Relaxed point defects in SrBaSiO4 (Pnma)

Each is one defect in a periodic cell, named by the atoms that it adds and removes. Nearby atoms may have rearranged, and its site needn't be the most stable one. Unless it was free, the lattice is the bulk crystal's, which may come from another functional.

Sr in place of one O atom (Ba16O63Si16Sr17, charge +4), relaxed in r2SCAN:
112
Lattice="0 -7.5833 -10.4791 0 7.5833 -10.4791 12.2574 -7.5833 0" pbc="T T T"
O 8.018 -4.367 -20.028
Ba 2.572 -2.197 -18.57
Sr 6.155 -3.845 -18.313
Ba 9.59 -5.679 -18.162
O 10.398 -8.086 -17.379
O 0.435 -1.827 -17.283
O 4.665 -0.504 -16.973
O 7.068 -5.752 -16.941
O 4.182 -3.146 -16.725
O 6.663 -2.196 -16.556
Si 5.087 -1.887 -16.156
Ba 3.412 -5.716 -15.918
Sr 0.081 0.093 -15.832
Sr 0.101 -3.636 -15.649
Ba 8.837 -9.437 -15.443
Si 7.18 -5.755 -15.319
Ba 9.037 -2.172 -15.125
O 7.935 -7.074 -14.692
O 8.001 -4.461 -14.717
O 5.669 -5.699 -14.623
O 4.998 -1.746 -14.533
O 11.916 -5.612 -14.363
O 11.411 -9.345 -14.305
O 1.903 0.578 -14.108
O 1.956 3.213 -14.045
O 1.85 -4.39 -13.902
Si 0.902 -5.693 -13.538
Si 1.098 1.902 -13.538
Sr 6.067 -3.697 -13.303
Ba 2.596 -1.822 -13.209
Sr 6.058 -7.598 -13.14
Ba 9.725 -5.732 -13.086
Sr 6.124 0.024 -13.127
Si 11.168 -9.438 -12.694
Si 11.295 -1.897 -12.736
O 10.384 -3.205 -12.305
O 10.314 -10.767 -12.21
O 10.451 -0.58 -12.219
O 10.346 -8.134 -12.092
O 0.578 -5.718 -11.931
O 0.36 -1.934 -11.898
O 0.846 1.835 -11.927
O 0.449 5.647 -11.889
O 7.112 -5.638 -11.721
O 6.593 -1.924 -11.698
O 7.055 1.903 -11.748
O 6.469 -9.453 -11.619
O 4.362 -3.294 -11.465
O 4.289 -0.628 -11.432
Ba 3.086 -5.492 -11.288
O 4.293 -8.013 -11.209
Si 5.006 -9.486 -10.87
Si 5.133 -1.939 -10.91
Ba 3.44 1.876 -10.727
Sr 12.171 -3.874 -10.548
Sr 12.06 -11.394 -10.419
Ba 8.714 -9.589 -10.429
Sr 12.208 -7.637 -10.433
Ba 8.828 -1.792 -10.397
Sr 12.25 -0.06 -10.42
Si 7.447 -5.615 -10.193
Si 7.205 1.895 -10.123
O 8.014 0.576 -9.555
O 8.15 -4.406 -9.467
O 5.715 1.902 -9.399
O 7.051 -6.832 -9.263
O 5.334 -1.973 -9.292
O 5.164 -9.572 -9.241
O 11.018 -9.523 -9.092
O 1.955 -4.343 -9.088
O 11.255 -1.957 -9.079
O 11.784 -5.729 -8.976
O 1.82 3.158 -8.951
O 11.99 -13.347 -8.902
O 2.157 -6.961 -8.946
Sr 4.621 -7.305 -8.762
O 1.839 0.54 -8.823
Si 1.284 -5.665 -8.353
Si 1.043 1.87 -8.289
Ba 2.68 -1.893 -8.125
Sr 6.136 0.001 -7.888
Sr 6.205 -3.672 -7.752
Si 10.988 -9.486 -7.464
Si 11.168 -1.836 -7.456
Ba 9.845 -5.419 -7.398
Sr 7.525 -7.814 -6.958
O 10.084 -8.195 -6.901
O 0.282 -1.785 -6.905
O 10.351 -10.829 -6.751
O 10.421 -3.124 -6.752
O 1.267 -5.615 -6.726
O 0.877 1.984 -6.669
O 7.153 -5.486 -6.474
O 6.529 -1.868 -6.305
O 4.265 -3.222 -6.248
O 4.208 -0.568 -6.24
Si 5.006 -1.873 -5.633
Sr 0.221 -3.744 -5.379
Sr 12.247 -7.562 -5.319
Ba 3.563 -5.703 -5.333
Si 7.275 -5.601 -4.84
O 8.009 -7.055 -4.523
O 8.095 -4.356 -4.189
O 5.799 -5.651 -4.13
O 5.11 -1.877 -4.006
O 11.605 -9.474 -3.863
O 11.762 -5.624 -3.916
O 1.767 0.581 -3.554
Ba 2.589 -1.918 -2.847
Sr 6.097 -3.774 -2.626
Ba 9.63 -5.677 -2.406
O 4.157 -3.14 -1.022

Sr in place of one O atom (Ba16O63Si16Sr17, charge -2), loosely relaxed in r2SCAN:
112
Lattice="0 -7.5833 -10.4791 0 7.5833 -10.4791 12.2574 -7.5833 0" pbc="T T T"
O 7.969 -4.339 -20.106
Ba 2.768 -1.698 -18.662
Sr 6.036 -3.834 -18.318
Ba 9.573 -5.679 -18.06
O 0.466 -1.815 -17.372
O 10.403 -8.146 -17.322
O 0.91 1.937 -17.167
O 7.154 -5.615 -17.111
O 4.136 -3.303 -16.662
O 6.496 -2.072 -16.596
O 4.273 -0.654 -16.537
Si 4.953 -2.05 -15.986
Sr 0.249 -3.716 -15.819
Sr 0.081 0.03 -15.757
Ba 3.513 -5.726 -15.512
Si 7.388 -5.621 -15.502
Ba 8.872 -1.918 -15.343
O 8.186 -6.987 -15.046
O 8.178 -4.345 -14.874
O 5.93 -5.662 -14.803
O 5.006 -2.092 -14.357
O 11.523 -9.468 -14.315
O 11.974 -5.629 -14.336
O 1.952 0.605 -14.053
O 1.968 3.268 -14.031
O 1.703 -4.365 -13.836
Sr 6.2 -7.774 -13.683
Si 0.747 -5.653 -13.469
Si 1.149 1.94 -13.508
Sr 6.014 -0.054 -13.186
Ba 9.728 -5.67 -13.091
Ba 2.542 -1.855 -13.15
Sr 6.085 -3.996 -13.018
Si 11.158 -9.442 -12.718
Si 11.195 -1.889 -12.743
O 10.261 -8.153 -12.269
O 10.272 -3.162 -12.311
O 10.287 -10.749 -12.211
O 10.353 -0.561 -12.237
O 0.3 -5.624 -11.896
O 0.871 1.911 -11.897
O 0.286 -1.81 -11.808
O 0.316 5.62 -11.842
O 6.263 -9.153 -11.673
O 6.494 -1.943 -11.673
O 7.012 1.803 -11.732
O 7.494 -5.5 -11.556
O 4.243 -0.59 -11.439
O 4.176 -3.216 -11.324
O 4.397 4.19 -11.275
Ba 2.905 -5.514 -10.969
O 3.782 -8.442 -10.856
Si 5.051 -1.906 -10.87
Si 4.96 -9.57 -10.723
Ba 3.415 1.83 -10.692
Sr 5.752 -6.826 -10.522
Sr 11.887 -11.279 -10.368
Ba 8.627 -9.418 -10.4
Sr 11.891 -7.367 -10.399
O 9.959 -5.633 -10.418
Sr 11.941 -3.946 -10.399
Ba 8.719 -1.847 -10.423
Sr 12.04 -0.033 -10.416
Si 8.349 -5.411 -10.109
Si 7.193 1.865 -10.105
O 8.042 0.576 -9.513
O 5.72 1.835 -9.36
O 7.883 -6.868 -9.317
O 5.315 -1.857 -9.259
O 5.536 -9.424 -9.191
O 10.969 -9.354 -9.058
O 11.12 -1.935 -9.084
O 11.679 -13.249 -8.967
O 1.667 -6.947 -8.953
O 1.598 -4.249 -8.931
O 1.981 0.589 -8.839
O 1.991 3.27 -8.84
O 12.006 -5.666 -8.615
Si 0.943 -5.628 -8.317
Ba 2.675 -1.897 -8.221
Si 1.313 1.935 -8.159
Sr 6.106 -3.85 -7.902
Sr 6.141 -0.014 -7.794
Si 11.171 -1.875 -7.461
Si 11.061 -9.432 -7.431
Sr 6.381 -7.605 -7.404
Ba 9.746 -5.658 -7.405
O 0.375 -1.834 -6.914
O 10.38 -10.789 -6.806
O 10.492 -3.209 -6.768
O 10.332 -8.138 -6.718
O 1.325 1.914 -6.52
O 7.183 -5.52 -6.391
O 4.148 -3.22 -6.376
O 6.477 -1.958 -6.24
O 4.221 -0.57 -6.153
Si 4.925 -1.975 -5.655
Ba 3.51 -5.69 -5.576
Sr 0.147 -3.721 -5.301
Sr 0.117 0.023 -5.322
Ba 8.892 -1.955 -5.022
Si 7.23 -5.611 -4.769
O 7.951 -7.005 -4.272
O 5.706 -5.629 -4.132
O 8.017 -4.334 -4.112
O 11.682 -5.601 -3.982
O 4.946 -2.099 -4.024
O 11.535 -9.437 -3.862
O 1.581 0.569 -3.366
Sr 6.094 -3.795 -2.559
Ba 2.58 -1.851 -2.607
Ba 9.587 -5.665 -2.375

Sr in place of one O atom (Ba16O63Si16Sr17, charge +3, atomic moments summing to 0.4 μB), loosely relaxed in r2SCAN:
112
Lattice="0 -7.5833 -10.4791 0 7.5833 -10.4791 12.2574 -7.5833 0" pbc="T T T"
Sr 0.044 -0.056 -20.916
O 8.031 -4.365 -20.034
Ba 2.591 -2.141 -18.505
Sr 6.175 -3.85 -18.316
Ba 9.602 -5.684 -18.189
O 10.373 -8.111 -17.397
O 0.414 -1.834 -17.256
O 1.207 1.958 -17.175
O 4.699 -0.512 -16.954
O 7.105 -5.749 -16.927
O 4.218 -3.151 -16.72
O 6.701 -2.205 -16.583
Si 5.132 -1.899 -16.152
Ba 3.425 -5.699 -15.907
Sr 0.016 0.081 -15.797
Sr 0.054 -3.681 -15.668
Si 7.198 -5.758 -15.302
Ba 9.014 -2.181 -15.137
O 7.952 -7.081 -14.682
O 8.013 -4.466 -14.684
O 5.685 -5.703 -14.62
O 5.058 -1.779 -14.528
O 11.379 -9.388 -14.309
O 11.867 -5.614 -14.32
O 1.868 0.578 -14.134
O 1.925 3.212 -14.062
O 1.871 -4.382 -13.942
Si 0.955 -5.689 -13.526
Si 1.075 1.9 -13.542
Ba 2.607 -1.825 -13.268
Sr 6.084 -3.743 -13.213
Sr 6.14 0.025 -13.156
Sr 6.07 -7.592 -13.104
Ba 9.656 -5.731 -12.979
Si 11.17 -9.46 -12.691
Si 11.29 -1.883 -12.726
O 10.387 -3.191 -12.282
O 10.324 -10.78 -12.178
O 10.463 -0.566 -12.184
O 10.367 -8.145 -12.094
O 0.689 -5.708 -11.908
O 0.376 -1.944 -11.917
O 0.868 1.835 -11.924
O 0.466 5.653 -11.914
O 7.049 -5.695 -11.71
O 6.569 -1.892 -11.675
O 7.064 1.899 -11.748
O 6.459 -9.491 -11.617
O 4.283 -3.188 -11.511
O 4.287 -0.546 -11.499
O 4.277 -8.061 -11.211
Ba 3.185 -5.456 -11.163
Si 4.987 -9.535 -10.888
Si 5.086 -1.866 -10.931
Ba 3.463 1.885 -10.73
Sr 12.227 -3.857 -10.561
Sr 12.082 -11.4 -10.418
Ba 8.696 -9.508 -10.391
Sr 12.241 -7.639 -10.449
Ba 8.806 -1.833 -10.377
Si 7.143 -5.631 -10.108
Si 7.22 1.894 -10.125
O 8.026 0.571 -9.556
O 8.007 -4.409 -9.482
O 5.732 1.901 -9.398
O 5.126 -9.648 -9.262
O 7.362 -7.033 -9.304
O 5.236 -1.884 -9.308
O 11.066 -9.518 -9.088
O 11.285 -1.955 -9.089
O 11.819 -5.716 -8.997
O 1.937 -4.319 -9.027
O 12.004 -13.369 -8.913
O 2.207 -6.937 -8.886
O 1.844 3.184 -8.932
Sr 4.748 -7.334 -8.777
O 1.863 0.558 -8.839
Si 1.284 -5.664 -8.322
Si 1.066 1.883 -8.293
Ba 2.661 -1.869 -8.086
Sr 6.14 0.009 -7.881
Sr 6.102 -3.691 -7.84
Ba 9.719 -5.406 -7.652
Si 11.003 -9.478 -7.46
Si 11.166 -1.853 -7.466
O 10.096 -8.188 -6.909
Sr 7.57 -7.799 -6.941
O 0.282 -1.778 -6.866
O 10.35 -10.826 -6.766
O 10.406 -3.158 -6.806
O 0.911 1.974 -6.672
O 7.135 -5.457 -6.484
O 6.513 -1.886 -6.339
O 4.222 -3.205 -6.221
O 4.221 -0.552 -6.23
Si 5.008 -1.87 -5.636
Ba 3.553 -5.714 -5.368
Sr 0.183 -3.747 -5.355
Sr 12.196 -7.527 -5.315
Ba 8.802 -1.862 -5.006
Si 7.262 -5.581 -4.854
O 8.008 -7.027 -4.52
O 8.079 -4.341 -4.184
O 5.783 -5.642 -4.144
O 5.139 -1.87 -4.011
O 11.57 -9.456 -3.858
O 11.78 -5.625 -3.85
O 1.787 0.581 -3.581
Ba 2.6 -1.903 -2.894
Sr 6.1 -3.781 -2.636
Ba 9.621 -5.672 -2.396
O 4.141 -3.173 -1.074

Sr in place of one O atom (Ba16O63Si16Sr17, charge -1, atomic moments summing to 0.3 μB), loosely relaxed in r2SCAN:
112
Lattice="0 -7.5833 -10.4791 0 7.5833 -10.4791 12.2574 -7.5833 0" pbc="T T T"
O 7.967 -4.354 -20.096
Ba 2.755 -1.738 -18.671
Sr 6.071 -3.8 -18.358
Ba 9.546 -5.681 -18.052
O 0.46 -1.826 -17.366
O 10.395 -8.141 -17.3
O 0.928 1.926 -17.165
O 7.089 -5.614 -17.065
O 4.164 -3.286 -16.717
O 6.517 -2.056 -16.611
O 4.284 -0.645 -16.577
Si 4.967 -2.035 -16.016
Sr 0.213 -3.712 -15.79
Sr 0.087 0.019 -15.754
Ba 3.488 -5.656 -15.618
Si 7.314 -5.626 -15.456
Ba 8.887 -1.925 -15.328
O 8.074 -7.015 -14.986
O 8.117 -4.355 -14.84
O 5.854 -5.654 -14.732
O 5.002 -2.084 -14.386
O 11.493 -9.475 -14.311
O 11.957 -5.649 -14.325
O 1.941 0.584 -14.054
O 1.959 3.241 -14.037
O 1.743 -4.359 -13.861
Sr 6.084 -7.799 -13.738
Si 0.815 -5.663 -13.467
Si 1.137 1.916 -13.505
Sr 6.002 -0.052 -13.189
Ba 9.702 -5.677 -13.079
Ba 2.539 -1.853 -13.134
Sr 6.106 -3.939 -13.014
Si 11.141 -9.452 -12.712
Si 11.202 -1.887 -12.743
O 10.227 -8.173 -12.265
O 10.261 -3.154 -12.345
O 10.282 -10.767 -12.201
O 10.363 -0.554 -12.246
O 0.385 -5.636 -11.888
O 0.872 1.9 -11.893
O 0.272 -1.811 -11.812
O 0.309 5.616 -11.818
O 6.343 -9.201 -11.743
O 6.494 -1.915 -11.67
O 7.007 1.786 -11.723
O 7.503 -5.352 -11.49
O 4.228 -0.594 -11.423
O 4.206 -3.23 -11.324
O 4.361 4.246 -11.279
O 3.91 -8.322 -11.048
Ba 2.948 -5.536 -10.919
Si 5.053 -1.901 -10.862
Si 5.001 -9.52 -10.799
Ba 3.405 1.839 -10.687
Sr 5.86 -6.797 -10.542
Sr 11.905 -11.293 -10.375
Ba 8.648 -9.438 -10.375
Sr 11.878 -7.372 -10.405
O 9.986 -5.616 -10.444
Sr 11.925 -3.946 -10.397
Ba 8.725 -1.841 -10.431
Sr 12.029 -0.03 -10.411
Si 8.401 -5.351 -10.065
Si 7.186 1.852 -10.097
O 8.025 0.566 -9.49
O 5.71 1.843 -9.354
O 5.548 -9.357 -9.257
O 7.924 -6.831 -9.309
O 5.317 -1.861 -9.251
O 11.107 -1.926 -9.071
O 10.986 -9.374 -9.045
O 1.674 -6.964 -8.955
O 11.674 -13.254 -8.945
O 1.62 -4.281 -8.948
O 1.99 0.598 -8.816
O 1.972 3.274 -8.845
O 11.991 -5.677 -8.628
Si 0.946 -5.645 -8.314
Ba 2.659 -1.901 -8.234
Si 1.291 1.941 -8.165
Sr 6.121 -3.841 -7.9
Sr 6.12 -0.011 -7.787
Si 11.069 -9.449 -7.418
Sr 6.399 -7.588 -7.409
Ba 9.765 -5.668 -7.359
Si 11.16 -1.872 -7.448
O 0.384 -1.863 -6.903
O 10.373 -10.8 -6.792
O 10.349 -8.153 -6.7
O 10.473 -3.201 -6.749
O 1.283 1.936 -6.526
O 7.183 -5.509 -6.389
O 4.135 -3.23 -6.407
O 6.462 -1.961 -6.219
O 4.21 -0.572 -6.109
Si 4.902 -1.999 -5.66
Ba 3.501 -5.7 -5.57
Sr 0.137 -3.744 -5.296
Sr 0.15 0.006 -5.317
Ba 8.892 -1.957 -5.01
Si 7.227 -5.611 -4.769
O 7.961 -7 -4.278
O 5.7 -5.648 -4.14
O 7.998 -4.327 -4.098
O 11.731 -5.634 -3.953
O 4.907 -2.157 -4.029
O 11.586 -9.432 -3.852
O 1.684 0.581 -3.383
Ba 2.524 -1.912 -2.634
Sr 6.062 -3.846 -2.548
Ba 9.598 -5.675 -2.39

Si in place of one O atom (Ba16O63Si17Sr16, charge +2), loosely relaxed in r2SCAN:
112
Lattice="0 -7.5833 -10.4791 0 7.5833 -10.4791 12.2574 -7.5833 0" pbc="T T T"
O 7.878 -4.331 -19.931
Ba 2.651 -1.933 -18.526
Sr 5.865 -3.784 -18.424
Ba 9.172 -5.422 -17.959
Si 11.541 -9.26 -17.934
O 11.152 -7.635 -17.555
Si 12.07 -6.184 -17.59
O 6.481 -1.916 -16.96
O 6.777 -5.663 -16.92
O 0.565 -1.873 -16.934
O 4.24 -0.543 -16.665
O 4.19 -3.192 -16.632
Si 5.047 -1.877 -16.131
Ba 3.479 -5.673 -15.876
Ba 8.684 -1.798 -15.64
Sr 11.952 -3.775 -15.542
Si 7.118 -5.676 -15.317
Sr 12.199 -7.904 -15.072
O 7.985 -7.008 -14.871
O 8.028 -4.377 -14.861
O 5.709 -5.662 -14.46
O 5.317 -1.874 -14.519
O 11.03 -9.816 -14.228
O 1.799 3.25 -14.159
O 11.839 -5.751 -14.085
O 1.83 -4.33 -14.139
O 1.919 0.602 -13.976
Si 1.075 -5.639 -13.491
Si 1.105 1.944 -13.455
Ba 2.774 -1.95 -13.337
Sr 6.253 -7.645 -13.096
Sr 6.306 -3.709 -13.076
Sr 6.184 0.007 -13.085
Ba 9.543 -5.693 -12.869
Si 11.07 -1.907 -12.683
Si 11.057 -9.641 -12.6
O 10.308 -8.243 -12.15
O 0.369 -1.928 -12.077
O 0.377 5.655 -12.139
O 10.333 -3.236 -12.044
O 10.352 -0.581 -12.013
O 0.953 -5.556 -11.864
O 10.374 -10.91 -11.823
O 0.998 1.98 -11.836
O 7.107 -5.688 -11.712
O 7.114 1.859 -11.677
O 4.309 -8.192 -11.62
O 4.336 -3.194 -11.563
O 6.578 -9.521 -11.542
O 6.599 -1.837 -11.494
O 4.269 -0.563 -11.511
Ba 3.671 -5.705 -11.086
Si 5.037 -9.493 -10.927
Si 5.054 -1.87 -10.89
Ba 3.447 1.855 -10.707
Sr 12.254 -7.559 -10.538
Sr 0.095 3.835 -10.487
Sr 0.129 -3.75 -10.396
Ba 8.786 -9.485 -10.127
Si 7.224 -5.672 -10.083
Ba 8.827 -1.866 -10.148
Si 7.176 1.883 -10.053
O 8.031 -6.975 -9.473
O 7.984 -4.334 -9.492
O 5.703 -5.695 -9.443
O 7.985 0.606 -9.384
O 5.66 1.855 -9.404
O 5.09 -9.44 -9.299
O 2.211 -7.151 -9.328
O 5.069 -1.896 -9.263
O 11.486 -9.434 -9.066
O 11.844 -5.645 -8.996
O 11.885 -1.757 -9.025
O 2.207 -4.479 -8.892
O 12.126 -13.4 -8.823
O 1.839 0.53 -8.845
O 1.921 3.177 -8.778
Si 1.622 -5.921 -8.483
Si 1.073 1.864 -8.254
Ba 2.612 -1.886 -7.963
Sr 6.034 -7.556 -7.912
Sr 5.99 -3.82 -7.924
Sr 5.971 -0.014 -7.89
Ba 9.57 -5.651 -7.692
Si 11.196 -9.431 -7.46
O 10.248 -10.695 -7.001
O 10.345 -2.668 -6.992
O 10.448 -8.069 -6.92
O 0.365 -2 -6.627
O 0.887 1.838 -6.629
O 7.036 -5.668 -6.486
O 6.499 -1.915 -6.457
O 4.228 -3.246 -6.163
O 4.211 -0.606 -6.132
Si 5.06 -1.93 -5.633
Ba 3.504 -5.686 -5.346
Sr 12.159 -3.893 -5.268
Sr 0.001 -0.039 -5.177
Ba 8.64 -1.944 -5.061
Si 7.21 -5.673 -4.864
O 8.017 -6.985 -4.289
O 8.026 -4.355 -4.292
O 5.732 -5.675 -4.111
O 5.342 -1.942 -4.028
O 11.062 -9.447 -3.833
O 11.834 -5.72 -3.701
O 1.897 0.606 -3.504
Ba 2.734 -1.909 -2.916
Sr 6.185 -3.822 -2.566
Ba 9.588 -5.699 -2.4
O 4.253 -3.246 -1.017
Sr 0.152 -0.002 -0.235

Si in place of one O atom (Ba16O63Si17Sr16, charge +4), loosely relaxed in r2SCAN:
112
Lattice="0 -7.5833 -10.4791 0 7.5833 -10.4791 12.2574 -7.5833 0" pbc="T T T"
O 7.891 -4.383 -19.734
Sr 5.828 -3.771 -18.397
Ba 2.518 -1.937 -18.368
Si 11.429 -8.766 -18.014
Si 0.03 1.903 -17.983
Ba 8.995 -5.706 -17.761
O 11.441 -7.027 -17.571
O 6.398 -1.857 -17.035
O 0.226 -1.738 -16.908
O 6.533 -5.688 -16.795
O 4.154 -3.17 -16.537
O 4.15 -0.546 -16.542
Si 5.041 -1.854 -16.096
Ba 3.593 -5.687 -15.885
Sr 12.201 -11.393 -15.633
Ba 8.479 -1.877 -15.594
Si 6.998 -5.688 -15.219
Sr 12.08 -7.882 -15.015
Sr 12.078 -3.497 -15.018
O 7.947 -6.989 -14.86
O 7.948 -4.388 -14.86
O 5.469 -1.856 -14.514
O 10.804 -9.803 -14.284
O 5.665 -5.688 -14.248
O 11.85 -5.69 -14.156
O 1.907 -4.343 -14.208
O 1.867 0.57 -13.991
O 1.865 3.219 -13.993
Si 1.204 -5.687 -13.579
Ba 2.876 -1.881 -13.487
Si 1.095 1.895 -13.42
Sr 6.389 -7.721 -12.971
Sr 6.389 -3.654 -12.972
Sr 6.255 0.039 -13
Ba 9.56 -5.686 -12.84
Si 10.964 -9.614 -12.667
Si 10.963 -1.762 -12.666
O 0.331 -1.817 -12.36
O 0.33 5.61 -12.358
O 10.234 -8.245 -12.115
O 10.233 -3.132 -12.114
O 1.291 -5.687 -11.958
O 10.447 -10.913 -11.822
O 10.445 -0.462 -11.824
O 0.865 1.896 -11.814
O 7.2 -5.688 -11.658
O 4.311 -8.25 -11.644
O 4.31 -3.123 -11.646
O 4.23 -0.49 -11.555
O 7.229 1.896 -11.595
O 6.551 -9.591 -11.367
O 6.553 -1.788 -11.366
Ba 3.91 -5.687 -11.284
Si 4.962 -9.567 -10.891
Si 4.964 -1.81 -10.891
Sr 0.455 -3.736 -10.827
Ba 3.349 1.895 -10.649
Sr 12.245 -7.66 -10.534
Sr 12.244 -3.716 -10.532
Ba 8.827 -9.597 -10.002
Si 7.267 -5.688 -10.028
Ba 8.827 -1.782 -10.002
Si 7.172 1.895 -9.97
O 5.721 -5.686 -9.481
O 8.009 -7.022 -9.393
O 8.014 -4.36 -9.389
O 5.612 1.898 -9.429
O 4.848 -9.526 -9.269
O 4.849 -1.852 -9.269
O 7.882 0.584 -9.258
O 0.221 -5.685 -9.17
O 2.57 -7.056 -9.12
O 11.615 -5.69 -9.137
O 2.571 -4.317 -9.128
O 11.978 -9.897 -9.022
O 11.977 -1.473 -9.02
Si 1.926 -5.685 -8.67
O 1.638 0.566 -8.709
O 1.637 3.223 -8.705
Si 0.779 1.893 -8.259
Sr 5.803 -7.559 -7.979
Sr 5.81 -3.815 -7.974
Ba 2.519 -1.857 -7.892
Sr 5.819 -0.019 -7.919
Ba 9.411 -5.702 -7.663
Si 11.429 -10.181 -7.536
O 9.909 -9.742 -7.306
O 9.902 -1.598 -7.304
O 11.428 -11.922 -7.099
O 0.342 1.891 -6.677
O 6.396 -1.927 -6.555
O 6.903 -5.69 -6.5
O 0.231 -2.055 -6.43
O 4.151 -3.245 -6.063
O 4.148 -0.622 -6.059
Si 5.038 -1.935 -5.617
Sr 12.202 -7.57 -5.151
Ba 3.546 -5.687 -5.24
Ba 8.478 -1.918 -5.114
Si 7.183 -5.69 -4.889
O 8.042 -6.997 -4.366
O 8.04 -4.381 -4.367
O 5.761 -5.69 -4.036
O 5.468 -1.933 -4.036
O 10.803 -9.159 -3.805
O 1.91 0.553 -3.727
O 11.902 -5.688 -3.625
Ba 2.875 -1.912 -3.008
Sr 6.249 -3.832 -2.523
Ba 9.605 -5.687 -2.416
O 4.225 -3.301 -1.076
Sr 0.451 -0.053 -0.347

Si in place of one O atom (Ba16O63Si17Sr16, charge -2), loosely relaxed in r2SCAN:
112
Lattice="0 -7.5833 -10.4791 0 7.5833 -10.4791 12.2574 -7.5833 0" pbc="T T T"
Sr 0.109 -0.036 -20.858
O 8.061 -4.377 -19.987
Sr 6.259 -3.778 -18.332
Ba 2.755 -2.331 -18.183
Ba 9.688 -5.659 -18.095
O 10.403 -8.21 -17.441
O 0.368 -2.074 -17.225
O 0.158 2.243 -17.19
O 6.574 -1.784 -16.98
O 7.035 -5.724 -16.932
O 4.545 -3.375 -16.459
O 4.241 -0.752 -16.213
Si 5.274 -1.975 -15.976
Sr 0.164 0.078 -16.007
Ba 3.528 -5.734 -15.834
Sr 12.083 -3.685 -15.581
Ba 8.715 -1.847 -15.528
Si 7.236 -5.713 -15.313
O 8.05 -7.04 -14.771
O 8.067 -4.398 -14.777
O 5.779 -5.725 -14.523
O 11.294 -9.358 -14.42
O 5.757 -2.016 -14.423
O 11.86 -5.75 -14.262
O 1.846 -4.353 -14.104
O 1.912 0.583 -14.096
O 1.821 3.244 -14.078
Si 1.081 -5.69 -13.51
Si 1.074 1.877 -13.532
Ba 2.736 -1.861 -13.427
Sr 6.25 -7.647 -13.071
Sr 6.244 -0.022 -13.071
Ba 9.665 -5.701 -12.964
Sr 6.271 -3.862 -12.963
Si 11.163 -9.399 -12.799
Si 11.12 -1.822 -12.672
O 10.353 -10.74 -12.269
O 10.349 -3.186 -12.152
O 10.372 -8.118 -12.127
O 0.419 -1.842 -12.118
O 10.347 -0.534 -12.006
O 0.388 5.705 -12.04
O 0.943 -5.693 -11.896
O 0.921 1.873 -11.903
O 7.276 -5.791 -11.727
O 7.121 1.886 -11.694
O 6.562 -9.56 -11.552
O 4.331 -8.199 -11.547
O 4.249 -3.175 -11.532
O 6.558 -1.891 -11.49
O 4.277 -0.54 -11.542
Si 5.033 -9.542 -10.9
Ba 3.523 -5.718 -10.9
Si 5.016 -1.869 -10.896
Ba 3.469 1.882 -10.721
Sr 12.204 -11.338 -10.621
Sr 0.003 -0.02 -10.502
Sr 0.007 3.784 -10.527
Ba 8.802 -9.46 -10.245
Ba 8.823 -1.893 -10.191
Si 7.284 -5.734 -10.096
Si 7.246 1.891 -10.066
O 5.747 -5.645 -9.549
O 8.053 -4.399 -9.508
O 7.991 0.554 -9.471
O 7.96 -7.069 -9.423
O 5.734 1.928 -9.38
O 5.128 -9.605 -9.276
O 5.061 -1.859 -9.265
O 11.722 -13.223 -9.202
O 11.271 -9.405 -9.083
O 11.307 -2.014 -9.106
O 11.813 -5.708 -8.979
O 1.864 3.14 -8.95
O 1.454 -3.968 -8.788
O 1.845 0.53 -8.845
Si 2.434 -6.988 -8.264
Si 1.058 1.867 -8.289
Si 0.839 -5.397 -8.221
Ba 2.6 -1.873 -7.969
Sr 5.706 -7.523 -7.94
Sr 5.979 -3.846 -7.931
Sr 6.108 0.004 -7.879
Ba 9.502 -5.721 -7.634
Si 11.115 -9.422 -7.456
Si 11.156 -1.992 -7.485
O 10.226 -10.687 -6.903
O 10.374 -8.069 -6.868
O 10.299 -3.271 -6.891
O 0.327 -1.871 -6.691
O 0.973 1.942 -6.659
O 6.931 -5.691 -6.475
O 6.541 -1.933 -6.442
O 4.24 -3.205 -6.166
O 4.298 -0.557 -6.155
Si 5.092 -1.906 -5.639
Ba 3.494 -5.715 -5.398
Sr 12.228 -7.54 -5.264
Sr 12.135 -3.801 -5.18
Ba 8.79 -1.884 -5.099
Si 7.193 -5.679 -4.864
O 8.056 -6.964 -4.297
O 8 -4.346 -4.32
O 5.742 -5.713 -4.068
O 5.317 -1.909 -4.022
O 11.192 -9.314 -3.819
O 11.832 -5.708 -3.719
O 1.883 0.575 -3.613
Ba 2.687 -1.898 -2.837
Sr 6.178 -3.81 -2.623
Ba 9.607 -5.688 -2.389
O 4.245 -3.262 -1.063
